Relaxed point defects in HgBe4Te5 (P-4m2)

Each is one defect in a periodic cell, named by the atoms that it adds and removes. Nearby atoms may have rearranged, and its site needn't be the most stable one. Unless it was free, the lattice is the bulk crystal's, which may come from another functional.

One interstitial H atom (Be48HHg12Te60, charge +1), loosely relaxed in r2SCAN+rVV10:
121
Lattice="-8.1456 4.0728 0 -8.1456 -8.1456 0 4.0728 0 29.669" pbc="T T T"
Te -8.118 0.071 0.019
Te -12.609 -4.171 0.069
Te -8.055 -8.019 0.22
H -1.487 0.485 0.569
Hg -4.012 -2.181 1.888
Hg -12.07 -2.034 1.868
Hg -8.032 -2.009 1.87
Hg -3.952 1.89 1.943
Hg -7.877 -5.784 2.045
Hg -8.08 2.039 2.007
Te -10.082 -6.106 3.804
Te -10.108 -2.046 3.791
Te -6.051 -2.042 3.804
Te -2.021 -2.046 3.817
Te -6.019 2.015 3.836
Te -5.93 -6.095 3.891
Be -14.224 -4.09 5.189
Be -10.174 -4.076 5.161
Be -6.066 -4.055 5.201
Be -10.169 -0.012 5.162
Be -6.08 -0.013 5.175
Be -2.017 0.001 5.165
Te -8.129 -4.07 6.545
Te -8.128 -0.008 6.542
Te 0.019 -0.014 6.547
Te -12.19 -4.07 6.566
Te -4.037 -4.06 6.574
Te -4.046 -0.003 6.557
Be -8.128 -6.112 7.933
Be -8.131 -2.038 7.941
Be -8.129 2.026 7.94
Be -4.052 2.034 7.947
Be -12.197 -2.032 7.952
Be -4.046 -2.03 7.956
Te -10.16 -6.114 9.313
Te -6.096 -6.107 9.31
Te -10.162 -2.035 9.321
Te -6.094 -2.035 9.314
Te -2.014 -2.038 9.32
Te -6.094 2.034 9.314
Be -14.243 -4.072 10.695
Be -10.166 -4.076 10.698
Be -6.098 -4.072 10.697
Be -10.167 0 10.704
Be -6.098 -0.001 10.699
Be -2.019 -0.002 10.701
Te -12.206 -4.076 12.071
Te -8.133 -4.075 12.076
Te -4.062 -4.075 12.073
Te -8.133 -0.002 12.077
Te -4.061 -0.002 12.072
Te 0.013 -0.002 12.075
Be -8.138 -6.112 13.455
Be -12.212 -2.039 13.451
Be -8.139 -2.039 13.456
Be -4.067 -2.039 13.452
Be -8.139 2.034 13.454
Be -4.067 2.034 13.453
Te -6.103 -6.114 14.834
Te -10.179 -2.039 14.835
Te -6.104 -2.041 14.835
Te -2.032 -2.041 14.833
Te -6.105 2.034 14.836
Te -2.033 2.033 14.834
Be -10.183 -4.077 16.209
Be -6.112 -4.078 16.209
Be -2.038 -4.076 16.209
Be -6.108 -0.004 16.209
Be -2.038 -0.004 16.208
Be 2.037 -0.003 16.212
Te -12.219 -4.077 17.599
Te -8.151 -4.082 17.597
Te -4.079 -4.079 17.595
Te -8.147 -0.006 17.594
Te -4.074 -0.004 17.597
Te -0.004 -0.004 17.596
Be -8.152 -6.116 18.972
Be -4.082 -6.113 18.97
Be -8.158 -2.043 18.961
Be -4.079 -2.042 18.963
Be -0.001 -2.042 18.963
Be -4.074 2.032 18.97
Te -6.123 -2.045 20.347
Te -6.12 -6.111 20.367
Te -10.192 -2.041 20.36
Te -2.04 -2.044 20.351
Te -6.113 2.03 20.358
Te -2.042 2.029 20.368
Be -10.192 -4.074 21.73
Be -6.129 -4.068 21.727
Be -2.048 -4.075 21.718
Be -6.121 -0.012 21.712
Be -2.045 -0.018 21.726
Be 2.024 -0.009 21.724
Te -12.235 -4.069 23.123
Te -8.161 -4.06 23.138
Te -4.087 -4.06 23.114
Te -8.157 -0.002 23.109
Te -4.091 -0.033 23.115
Te -0.009 -0.019 23.126
Be -4.084 2.018 24.448
Be -8.134 -6.12 24.476
Be -4.08 -6.096 24.47
Be -4.081 -2.052 24.533
Be -0.009 -2.062 24.506
Be -8.141 -2.012 24.508
Te -10.213 -1.887 25.828
Te -6.087 1.902 25.822
Te -2.054 1.958 25.795
Te -6.106 -6.049 25.854
Te -6.131 -2.055 25.908
Te -2.041 -2.048 25.892
Hg -10.149 -4.038 27.476
Hg 1.844 -0.061 27.537
Hg -6.595 -4.062 27.794
Hg -2.013 -0.006 27.792
Hg -2.352 -4 27.865
Hg -6.125 -0.061 27.855
Te -0.131 -4.144 29.604
Te 0.09 -0.08 29.632
Te -4.418 -4.056 29.661

One interstitial H atom (Be48HHg12Te60, charge -1), loosely relaxed in r2SCAN+rVV10:
121
Lattice="-8.1456 4.0728 0 -8.1456 -8.1456 0 4.0728 0 29.669" pbc="T T T"
Hg -8.06 -2.78 1.926
Hg -12.116 -2.326 1.886
Hg -3.939 -2.267 1.902
Hg -7.861 1.044 1.906
Hg -8.094 -6.968 1.978
Hg -4.15 1.685 1.966
Te -10.134 -6.16 3.733
Te -6.089 -5.979 3.678
Te -1.904 -2.058 3.73
Te -6.083 -1.936 3.705
Te -10.108 -2.058 3.772
Te -6.182 2.118 3.754
Be -6.105 -3.923 5.042
Be -10.1 -4.094 5.096
Be -10.166 0.024 5.117
Be -2.028 -0.017 5.113
Be -6.124 0.087 5.089
Be -14.181 -3.257 5.679
H -5.978 -6.191 6.518
Te -12.116 -4.255 6.463
Te -8.118 -4.057 6.526
Te -4.083 -4.056 6.452
Te -4.078 -0.05 6.502
Te -8.137 -0.001 6.53
Te -0.036 0.024 6.569
Be -12.957 -2.132 7.346
Be -4.067 -2.073 7.901
Be -8.149 2.033 7.908
Be -4.084 1.955 7.924
Be -8.243 -6.096 7.978
Be -8.167 -2.038 7.957
Te -10.233 -6.108 9.349
Te -6.19 -6.13 9.346
Te -6.086 -2.053 9.302
Te -2.034 -2.052 9.302
Te -10.184 -2.037 9.286
Te -6.118 2.017 9.3
Be -14.251 -4.094 10.694
Be -6.098 -4.077 10.691
Be -10.173 -4.013 10.668
Be -10.143 -0.059 10.656
Be -6.104 -0.021 10.686
Be -2.035 -0.018 10.69
Te -12.212 -4.065 12.084
Te -8.139 -4.085 12.084
Te -4.05 -4.086 12.064
Te -8.128 -0.005 12.091
Te -4.07 -0.016 12.086
Te 0.003 -0.016 12.088
Be -4.063 2.038 13.448
Be -8.138 -6.112 13.456
Be -4.067 -2.058 13.451
Be -12.22 -2.032 13.456
Be -8.133 -2.046 13.454
Be -8.139 2.025 13.461
Te -10.176 -6.106 14.848
Te -10.176 -2.037 14.843
Te -6.1 2.04 14.845
Te -6.107 -6.115 14.854
Te -6.098 -2.033 14.854
Te -2.034 -2.046 14.851
Be -10.178 -4.067 16.223
Be -6.104 -4.071 16.221
Be -2.034 -4.077 16.226
Be -6.101 0.007 16.224
Be -2.031 0.001 16.219
Be 2.042 0 16.229
Te -12.213 -4.064 17.616
Te -8.139 -4.063 17.608
Te -4.071 -4.063 17.615
Te -8.141 0.005 17.612
Te -4.065 0.006 17.612
Te 0.001 0.011 17.613
Be -8.144 -6.095 18.992
Be -4.065 -6.097 18.993
Be -8.143 -2.027 18.992
Be -4.069 -2.026 18.996
Be 0.008 -2.025 18.988
Be -4.072 2.046 18.991
Te -6.104 -6.095 20.374
Te -10.176 -2.017 20.381
Te -6.109 -2.022 20.378
Te -2.026 -2.02 20.373
Te -6.107 2.058 20.38
Te -2.037 2.054 20.375
Be -10.176 -4.054 21.764
Be -6.106 -4.058 21.763
Be -2.033 -4.051 21.762
Be -6.107 0.019 21.761
Be -2.034 0.02 21.758
Be 2.036 0.021 21.766
Te -12.215 -4.052 23.142
Te -4.069 -4.049 23.143
Te -8.143 0.006 23.146
Te -4.069 0.026 23.14
Te -0.003 0.012 23.148
Te -8.141 -4.064 23.153
Be -4.068 -6.085 24.54
Be -4.062 -2.008 24.543
Be 0.01 -2.031 24.546
Be -4.059 2.056 24.549
Be -8.147 -6.105 24.563
Be -8.128 -2.032 24.556
Te -6.097 -5.846 25.876
Te -10.18 -1.829 25.878
Te -6.096 -1.787 25.883
Te -2.03 -1.835 25.877
Te -2.038 2.248 25.898
Te -6.1 2.297 25.867
Hg -2.217 -3.7 27.847
Hg -10.269 -3.663 27.889
Hg -6.118 -3.612 27.89
Hg -2.115 0.37 27.879
Hg -6.241 0.484 27.87
Hg 2.146 0.472 27.879
Te -4.185 -0.614 29.478
Te -4.141 -4.655 29.63
Te -8.175 -4.26 29.637
Te -8.252 -0.139 29.649
Te 0.02 -0.14 29.595
Te -4.083 3.457 29.607

One interstitial H atom (Be48HHg12Te60, atomic moments summing to 0.6 μB), loosely relaxed in r2SCAN+rVV10:
121
Lattice="-8.1456 4.0728 0 -8.1456 -8.1456 0 4.0728 0 29.669" pbc="T T T"
Te -12.808 -4.104 0.117
Te -0.231 0.143 0.472
H -1.661 0.37 1.35
Hg -11.814 -2.076 1.771
Hg -3.973 -2.057 1.836
Hg -7.931 -1.931 1.763
Hg -11.917 -6.079 1.874
Hg -7.727 -5.551 1.949
Hg -7.949 1.865 1.996
Te -9.977 -6.072 3.814
Te -5.858 -6.075 3.822
Te -1.972 -2.053 3.781
Te -9.997 -2.024 3.808
Te -6.029 -2.034 3.783
Te -5.917 2.012 3.817
Be -14.238 -4.073 5.122
Be -10.165 0.011 5.145
Be -6.066 -0.002 5.15
Be -1.992 0.008 5.116
Be -10.156 -4.068 5.154
Be -6.058 -4.068 5.161
Te -12.196 -4.057 6.531
Te -8.109 -4.063 6.542
Te -8.115 0.003 6.531
Te -4.027 -0.004 6.53
Te 0.034 -0.006 6.52
Te -4.035 -4.056 6.56
Be -8.121 -6.11 7.909
Be -12.2 -2.029 7.925
Be -8.12 -2.029 7.923
Be -4.036 -2.024 7.93
Be -8.118 2.036 7.915
Be -4.046 2.04 7.906
Te -10.159 -6.109 9.294
Te -6.095 -6.11 9.303
Te -10.162 -2.036 9.301
Te -6.083 -2.029 9.304
Te -2.006 -2.03 9.308
Te -6.083 2.035 9.294
Be -14.236 -4.076 10.68
Be -10.169 -4.074 10.68
Be -6.095 -4.07 10.681
Be -10.165 0.001 10.682
Be -6.095 0.004 10.684
Be -2.02 0.004 10.685
Te -12.206 -4.075 12.067
Te -8.134 -4.076 12.062
Te -4.06 -4.075 12.063
Te -8.133 -0.002 12.069
Te -4.062 -0.002 12.065
Te 0.016 -0.001 12.064
Be -8.139 -6.112 13.446
Be -12.212 -2.039 13.447
Be -8.137 -2.041 13.446
Be -4.07 -2.04 13.446
Be -8.138 2.035 13.447
Be -4.066 2.033 13.448
Te -6.105 -6.117 14.831
Te -10.176 -2.038 14.829
Te -6.105 -2.042 14.835
Te -2.034 -2.043 14.826
Te -6.105 2.035 14.833
Te -2.032 2.033 14.831
Be -10.184 -4.076 16.209
Be -6.112 -4.082 16.213
Be -2.038 -4.077 16.21
Be -6.108 -0.004 16.213
Be -2.034 -0.007 16.207
Be 2.035 -0.004 16.218
Te -12.217 -4.078 17.6
Te -8.153 -4.082 17.596
Te -4.075 -4.08 17.595
Te -8.149 -0.008 17.593
Te -4.067 -0.006 17.591
Te -0.005 -0.002 17.6
Be -8.156 -6.114 18.986
Be -4.075 -6.114 18.98
Be -8.16 -2.046 18.97
Be -4.076 -2.043 18.968
Be -0.003 -2.044 18.97
Be -4.069 2.027 18.974
Te -6.121 -2.043 20.336
Te -6.107 2.02 20.347
Te -6.114 -6.117 20.36
Te -10.187 -2.04 20.373
Te -2.04 -2.047 20.354
Te -2.046 2.026 20.381
Be -6.119 -4.067 21.721
Be -2.043 -4.071 21.749
Be -6.119 -0.018 21.722
Be -2.049 -0.025 21.746
Be 2.034 -0.02 21.723
Be -10.189 -4.075 21.757
Te -12.243 -4.068 23.132
Te -8.131 -4.066 23.127
Te -4.096 -4.066 23.118
Te -8.137 0 23.124
Te -4.104 -0.047 23.121
Te 0.005 -0.043 23.11
Be -8.091 -6.147 24.452
Be -4.07 -6.074 24.511
Be 0.009 -2.054 24.543
Be -8.125 -2.015 24.528
Be -4.075 1.992 24.465
Be -4.087 -2.065 24.556
Te -2.007 1.988 25.707
Te -10.199 -2.039 25.832
Te -6.116 -6.136 25.897
Te -6.145 -2.106 25.948
Te -2.042 -2.116 25.891
Te -6.067 1.992 25.88
Hg -10.75 -4.189 27.635
Hg -6.938 -4.195 27.722
Hg -1.926 0.015 27.652
Hg -2.458 -4.184 27.814
Hg 2.167 -0.076 27.815
Hg -6.272 -0.037 27.835
Te -4.031 0.108 29.541
Te -0.218 -4.107 29.632
Te -4.559 -3.99 29.582
Te 0.024 0.014 29.618
